Relaxed structures from a DFT study of the aqueous equilibrium [Pb(H2O)6]²⁺ ⇌ [Pb(OH)(H2O)4]⁺ + H2O + H⁺

They can include metastable forms and fragments. Learned potentials proposed many of the starting structures.

A dissolved species (8 H, 4 O and 1 Pb atoms, charge +2, singlet), relaxed in B3LYP-D4 in a continuum of water:
13
pbc="F F F"
Pb 1.267 -0.309 0.646
O -0.581 -0.492 2.429
O 1.639 -0.081 -1.883
O -0.121 1.686 0.166
O -0.478 -1.727 -0.372
H -1.472 -0.363 2.062
H 0.915 0.368 -2.35
H -0.177 1.884 -0.785
H -1.378 -1.533 -0.058
H -1.041 1.588 0.464
H 2.436 0.433 -2.097
H -0.516 -1.642 -1.34
H -0.493 0.189 3.117

A dissolved species (6 H, 3 O and 1 Pb atoms, charge +2, singlet), relaxed in B3LYP-D4 in a continuum of water:
10
pbc="F F F"
Pb -0.495 -0.146 -1.581
O -1.045 1.559 0.1
O -0.762 -1.614 0.371
O 1.746 0.085 -0.609
H 1.736 0.317 0.336
H -0.667 -2.557 0.151
H -2.003 1.681 0.224
H -0.697 1.346 0.984
H 2.286 0.772 -1.038
H -0.098 -1.443 1.062

A dissolved species (10 H, 5 O and 1 Pb atoms, charge +2, singlet), relaxed in B3LYP-D4 in a continuum of water:
16
pbc="F F F"
Pb -0.515 -0.989 -0.081
O -2.084 0.924 0.77
O -0.535 0.096 -2.44
O 0.49 -1.062 2.307
O 0.852 1.083 0.16
O 1.889 -1.705 -0.743
H 1.401 1.259 -0.623
H -2.882 1 0.221
H -0.467 1.064 -2.395
H -0.167 -1.297 2.982
H 2.151 -1.326 -1.598
H 2.549 -1.373 -0.111
H 0.827 -0.191 2.577
H -1.357 -0.076 -2.928
H 0.259 1.85 0.236
H -2.413 0.744 1.665

A dissolved species (12 H, 6 O and 1 Pb atoms, charge +2, singlet), relaxed in B3LYP-D4 in a continuum of water:
19
pbc="F F F"
Pb 0.474 -0.473 -0.378
O 2.636 1.119 -0.159
O 0.555 0.305 2.042
O -1.074 0.049 -2.631
O -1.976 -0.791 0.319
O 0.453 -2.701 1.149
O -0.443 1.934 -0.563
H 3.393 0.78 -0.664
H 2.441 1.983 -0.558
H 1.016 1.157 2.119
H -0.333 0.464 2.403
H -0.605 -0.035 -3.477
H -1.83 -0.554 -2.706
H -2.442 0.051 0.449
H -2.052 -1.258 1.167
H 0.831 -3.468 0.689
H 1.009 -2.587 1.936
H -1.008 2.2 0.18
H -1.045 1.824 -1.321

A dissolved species (12 H, 6 O and 1 Pb atoms, charge +2, singlet), relaxed in B3LYP-D4 in a continuum of water:
19
pbc="F F F"
Pb -0.092 0.716 0.726
O 0.096 -1.039 -1.038
O -1.502 -1.175 1.914
O 2.509 0.86 -0.149
O -0.132 2.143 -1.507
O 1.643 -1.05 1.76
O -2.506 0.634 -0.297
H -2.115 -1.606 1.296
H 2.593 0.671 -1.098
H 1.468 -1.967 1.496
H -0.76 -1.185 -1.475
H 0.748 2.132 -1.916
H -2.775 1.491 -0.666
H -3.175 0.432 0.378
H -0.931 -1.891 2.237
H 2.392 -0.764 1.206
H -0.722 1.771 -2.183
H 0.337 -1.901 -0.657
H 2.924 1.728 -0.029

A dissolved species (14 H, 7 O and 1 Pb atoms, charge +2, singlet), relaxed in B3LYP-D4 in a continuum of water:
22
pbc="F F F"
Pb 0.369 0.047 -0.391
O -0.425 -2.412 -0.79
O -0.55 2.804 -0.448
O 1.006 -1.256 1.756
O 1.223 1.834 1.463
O -1.748 0.163 1.073
O 2.688 -1.281 -0.948
O -1.969 0.103 -1.857
H 0.22 -3.052 -0.447
H -1.247 -2.606 -0.309
H -0.363 3.34 -1.234
H -1.494 2.942 -0.268
H 0.861 -0.711 2.546
H 0.433 -2.031 1.876
H 2.163 2.055 1.372
H 0.744 2.546 0.995
H -1.832 -0.594 1.676
H -2.454 0.047 0.414
H 3.164 -1.48 -0.126
H 3.311 -0.749 -1.469
H -2.056 0.912 -2.385
H -2.045 -0.621 -2.499

A dissolved species (8 H, 4 O and 1 Pb atoms, charge +2, singlet), relaxed in B3LYP-D4 in a continuum of water:
13
pbc="F F F"
Pb 1.27 -0.315 0.633
O -0.581 -0.488 2.416
O 1.608 -0.086 -1.901
O -0.127 1.676 0.159
O -0.483 -1.731 -0.371
H -1.45 -0.217 2.075
H 0.9 0.406 -2.35
H -0.174 1.885 -0.789
H -1.377 -1.555 -0.029
H -1.05 1.563 0.446
H 2.426 0.387 -2.126
H -0.547 -1.624 -1.336
H -0.415 0.098 3.173

A dissolved species (8 H, 4 O and 1 Pb atoms, charge +2, singlet), relaxed in B3LYP-D4 in a continuum of water:
13
pbc="F F F"
Pb 1.25 -0.297 0.663
O -0.63 -0.493 2.405
O 1.681 -0.068 -1.865
O -0.141 1.682 0.116
O -0.441 -1.736 -0.407
H -1.504 -0.266 2.045
H 0.979 0.412 -2.336
H -0.3 1.78 -0.838
H -1.335 -1.63 -0.04
H -1.023 1.651 0.524
H 2.496 0.424 -2.058
H -0.53 -1.573 -1.361
H -0.503 0.114 3.153

A dissolved species with 12 outer waters (36 H, 18 O and 1 Pb atoms, charge +2, singlet), relaxed in B3LYP-D4 in a continuum of water:
55
pbc="F F F"
Pb -0.3 0.922 0.384
O -0.15 -1.129 -1.009
O -1.722 -0.882 1.818
O 2.165 1.149 -0.563
O -0.684 1.956 -2.057
O 1.36 -0.014 2.312
O -2.993 1.158 -0.095
H -2.076 -1.553 1.214
H 2.145 1.32 -1.535
H 0.936 -0.718 2.856
H -1.096 -1.4 -1.118
H 0.187 2.036 -2.5
H -3.084 2.048 -0.51
H -3.387 1.207 0.806
H -1.167 -1.368 2.479
H 2.12 -0.439 1.853
H -1.189 1.323 -2.63
H 0.34 -1.872 -0.566
H 2.507 1.979 -0.137
O 2.904 3.385 0.765
H 2.546 3.149 1.659
H 3.855 3.517 0.897
O 3.229 -1.03 0.558
H 2.982 -0.23 0.023
H 4.196 -1.058 0.599
O 1.833 2.547 3.133
H 0.969 2.952 3.306
H 1.636 1.603 2.914
O -2.731 3.611 -1.325
H -3.289 3.832 -2.086
H -1.924 3.192 -1.708
O 0.951 -4.269 2.482
H 1.133 -3.885 1.589
H 0.279 -4.951 2.334
O 1.455 -3.004 0.094
H 2.208 -2.372 0.235
H 1.75 -3.611 -0.602
O -0.015 -2.013 3.58
H -0.194 -2.091 4.529
H 0.316 -2.9 3.273
O 0.679 -0.905 -3.629
H 0.476 -1.079 -2.678
H 1.073 -1.719 -3.977
O -3.656 0.91 2.565
H -3.009 0.173 2.462
H -4.498 0.483 2.788
O 1.801 1.532 -3.234
H 2.409 1.9 -3.892
H 1.534 0.635 -3.551
O -2.825 -1.205 -1.404
H -3.543 -1.832 -1.229
H -3.034 -0.38 -0.897
O -1.946 0.135 -3.688
H -2.36 -0.429 -2.999
H -1.101 -0.318 -3.89

A dissolved species with 12 outer waters (36 H, 18 O and 1 Pb atoms, charge +2, singlet), relaxed in B3LYP-D4 in a continuum of water:
55
pbc="F F F"
Pb 0.289 1.017 1.001
O 0.993 -1.102 -0.071
O -1.3 -0.659 2.254
O 2.558 1.869 0.029
O -0.697 1.076 -1.488
O 1.816 0.115 2.828
O -4.057 1.358 0.843
H -2.017 -0.946 1.635
H 2.842 1.185 -0.624
H 2.001 -0.829 2.619
H 0.189 -1.479 -0.509
H 0.005 1.267 -2.163
H -3.584 1.937 0.197
H -3.608 1.512 1.706
H -0.949 -1.492 2.645
H 2.676 0.596 2.744
H -0.969 0.141 -1.628
H 1.308 -1.741 0.621
H 2.339 2.668 -0.518
O -3.295 -1.17 0.449
H -3.655 -0.239 0.527
H -4.03 -1.767 0.651
O 3.989 1.711 2.346
H 4.848 1.29 2.193
H 3.608 1.862 1.448
O -0.489 -3.179 3.051
H -0.684 -3.578 3.912
H -1.039 -3.662 2.382
O -1.338 -1.605 -1.356
H -1.569 -2.224 -2.064
H -2.133 -1.529 -0.77
O 0.797 1.317 -5.897
H 1.579 1.234 -6.465
H 0.268 0.527 -6.095
O -1.988 -4.257 1.05
H -2.229 -3.489 0.507
H -1.482 -4.829 0.452
O 1.894 -2.521 2.023
H 2.578 -3.207 2.008
H 1.1 -2.91 2.471
O 1.76 3.83 -1.68
H 2.448 4.412 -2.035
H 1.615 3.141 -2.374
O 2.887 -0.161 -1.784
H 3.655 -0.73 -1.938
H 2.252 -0.68 -1.233
O -2.625 1.551 3.244
H -3.144 1.399 4.047
H -2.134 0.712 3.087
O 1.322 1.615 -3.211
H 1.176 1.471 -4.176
H 1.966 0.939 -2.905
O -2.648 2.889 -0.965
H -1.948 2.249 -1.249
H -3.147 3.097 -1.769

A dissolved species with 12 outer waters (34 H, 17 O and 1 Pb atoms, charge +2, singlet), relaxed in B3LYP-D4 in a continuum of water:
52
pbc="F F F"
Pb 0.63 -1.44 -0.375
O -1.285 -0.804 1.271
O -0.388 -1.023 -2.767
O 1.967 -1.126 1.887
O 0.892 1.004 -0.541
O 2.962 -1.305 -1.467
H 1.537 1.211 -1.269
H -2.171 -0.673 0.856
H -1.235 -0.52 -2.664
H 1.34 -1.53 2.541
H 3.079 -0.39 -1.807
H 3.601 -1.42 -0.722
H 1.966 -0.156 2.065
H -0.637 -1.922 -3.099
H 0.065 1.527 -0.725
H -1.126 0.006 1.819
O 1.728 1.605 1.961
H 2.409 2.287 2.057
H 1.514 1.545 0.996
O -3.676 -0.176 0.099
H -4.476 -0.722 0.112
H -3.453 -0.022 -0.851
O -1.349 2.433 -0.976
H -1.225 3.345 -1.28
H -1.891 2.484 -0.139
O 2.7 1.242 -2.509
H 3.273 2 -2.697
H 2.207 1.03 -3.347
O 1.189 0.341 -4.539
H 0.634 0.987 -5.002
H 0.57 -0.159 -3.948
O -2.852 2.273 1.248
H -2.195 1.995 1.925
H -3.285 1.439 0.966
O -0.944 -3.567 -3.601
H -1.847 -3.856 -3.394
H -0.864 -3.689 -4.561
O -0.829 1.353 2.921
H 0.104 1.562 2.684
H -0.791 0.902 3.793
O 4.388 -1.822 0.815
H 3.586 -1.605 1.348
H 5.068 -1.198 1.111
O -2.619 0.477 -2.337
H -2.197 1.295 -1.967
H -3.152 0.764 -3.093
O -0.047 -2.19 3.399
H -0.654 -1.907 2.684
H -0.235 -1.558 4.127
O -0.632 -0.16 5.273
H -1.424 -0.268 5.824
H 0.069 0.101 5.892

A dissolved species with 12 outer waters (34 H, 17 O and 1 Pb atoms, charge +2, singlet), relaxed in B3LYP-D4 in a continuum of water:
52
pbc="F F F"
Pb -0.706 -1.362 -0.702
O -1.916 0.727 0.314
O -0.611 -0.434 -3.174
O 0.279 -1.836 1.634
O 1.156 0.282 -0.687
O 1.277 -2.815 -1.527
H 1.675 0.11 -1.508
H -2.853 0.7 -0.002
H -0.853 0.525 -3.254
H -0.441 -1.862 2.318
H 1.818 -2.206 -2.073
H 1.818 -3.049 -0.737
H 0.862 -1.07 1.87
H -1.247 -0.938 -3.736
H 0.755 1.194 -0.776
H -1.937 0.81 1.301
O 2.418 -3.365 0.933
H 1.592 -2.992 1.326
H 2.453 -4.293 1.208
O -1.178 2.229 -3.28
H -0.796 2.518 -2.417
H -0.661 2.692 -3.956
O 4.174 -1.532 2.067
H 3.662 -2.26 1.641
H 4.913 -1.356 1.465
O 0.7 2.143 3.162
H 1.293 1.447 2.776
H 1.06 2.345 4.039
O 2.057 0.205 1.885
H 2.895 -0.309 1.985
H 1.912 0.304 0.915
O -2.388 -1.876 -4.69
H -3.144 -2.186 -4.166
H -2.003 -2.685 -5.063
O -4.411 0.552 -0.774
H -5.08 0.147 -0.199
H -4.794 1.407 -1.026
O 2.085 -0.653 -3.076
H 1.146 -0.565 -3.37
H 2.643 -0.335 -3.801
O -1.687 -1.691 3.492
H -2.524 -2.08 3.196
H -1.808 -0.715 3.402
O -0.235 2.554 -0.739
H -0.945 2.018 -0.306
H 0.059 3.212 -0.061
O -1.772 1.008 3.021
H -2.427 1.585 3.443
H -0.893 1.449 3.156
O 0.54 4.194 1.319
H 1.415 4.595 1.208
H 0.656 3.513 2.025

A dissolved species with 12 outer waters (38 H, 19 O and 1 Pb atoms, charge +2, singlet), relaxed in B3LYP-D4 in a continuum of water:
58
pbc="F F F"
Pb -0.072 -0.049 -0.068
O -0.009 -1.655 -2.162
O -1.753 -1.442 1.741
O 2.497 0.008 -1.125
O -0.074 2.018 -1.827
O 1.489 -1.682 1.644
O -2.711 0.435 -0.864
H -1.349 -2.336 1.703
H 2.426 0.266 -2.057
H 0.889 -2.456 1.742
H -0.907 -1.638 -2.558
H 0.76 2.546 -1.911
H -2.766 1.414 -0.796
H -3.361 0.057 -0.222
H -1.561 -1.085 2.645
H 2.217 -2.003 1.066
H -0.275 1.669 -2.733
H 0.165 -2.566 -1.833
H 2.895 0.786 -0.661
O 0.91 1.895 1.599
H 1.063 1.398 2.436
H 0.167 2.534 1.753
O 0.904 -3.977 -0.978
H 1.058 -4.798 -1.469
H 1.794 -3.576 -0.825
O 2.236 3.456 -2.019
H 2.097 4.408 -1.906
H 2.683 3.157 -1.192
O -2.43 -0.867 -3.189
H -2.682 -0.378 -2.362
H -3.246 -1.234 -3.559
O 1.407 0.125 3.625
H 2.156 0.146 4.238
H 1.587 -0.602 2.974
O -1.225 3.549 1.841
H -1.007 4.484 1.97
H -1.626 3.498 0.938
O -0.759 1.022 -4.276
H -1.38 0.303 -4.008
H -0.019 0.567 -4.706
O 3.15 -2.509 -0.398
H 3.065 -1.6 -0.78
H 4.089 -2.74 -0.431
O -1.236 -0.301 4.166
H -1.364 -0.885 4.928
H -0.261 -0.149 4.116
O 3.186 2.252 0.238
H 2.395 2.222 0.839
H 3.959 2.43 0.793
O -2.212 3.145 -0.683
H -2.626 3.852 -1.201
H -1.398 2.869 -1.184
O -0.31 -3.787 1.456
H 0.073 -4.011 0.572
H -0.28 -4.597 1.985
O -4.261 -0.82 0.999
H -4.748 -1.577 0.641
H -3.406 -1.19 1.337

A dissolved species with 12 outer waters (38 H, 19 O and 1 Pb atoms, charge +2, singlet), relaxed in B3LYP-D4 in a continuum of water:
58
pbc="F F F"
Pb -0.192 0.203 -0.028
O -0.598 -1.627 -1.994
O -1.382 -0.554 2.458
O 2.359 0.205 -0.798
O -0.437 1.887 -2.189
O 0.986 -2.104 0.854
O -3.014 0.187 -0.351
H -1.487 -1.508 2.244
H 2.527 -0.11 -1.715
H 0.183 -2.624 1.086
H -1.427 -2.067 -1.692
H 0.167 2.673 -2.163
H -3.177 0.882 -1.035
H -3.342 0.542 0.509
H -0.783 -0.509 3.238
H 1.35 -2.5 0.031
H -0.156 1.327 -2.949
H 0.134 -2.276 -1.881
H 2.676 1.13 -0.746
O 1.316 1.713 1.741
H 1.806 0.95 2.128
H 0.749 2.057 2.475
O -2.9 -2.444 -0.775
H -3.112 -1.483 -0.632
H -3.696 -2.856 -1.142
O -0.28 2.364 3.878
H -0.071 1.502 4.304
H 0.074 3.038 4.478
O 0.401 -0.229 4.534
H 0.403 -0.78 5.33
H 1.216 -0.459 4.024
O -3.56 1.013 2.208
H -2.801 0.423 2.449
H -4.336 0.625 2.64
O 2.357 -0.662 2.703
H 1.958 -1.277 2.038
H 3.285 -0.923 2.802
O -3.134 2.171 -2.219
H -3.474 1.933 -3.095
H -2.147 2.147 -2.304
O -1.492 -3.129 1.455
H -2.079 -3.015 0.666
H -1.775 -3.943 1.896
O 1.172 4.057 -1.947
H 1.843 3.715 -1.305
H 1.675 4.281 -2.745
O 0.173 -0.071 -4.044
H -0.266 -0.713 -3.431
H -0.258 -0.172 -4.906
O 2.831 2.881 -0.138
H 3.651 3.274 0.195
H 2.312 2.6 0.658
O 2.632 -0.959 -3.272
H 3.377 -0.867 -3.885
H 1.829 -0.628 -3.745
O 1.765 -3 -1.653
H 2.218 -2.391 -2.283
H 1.953 -3.901 -1.954
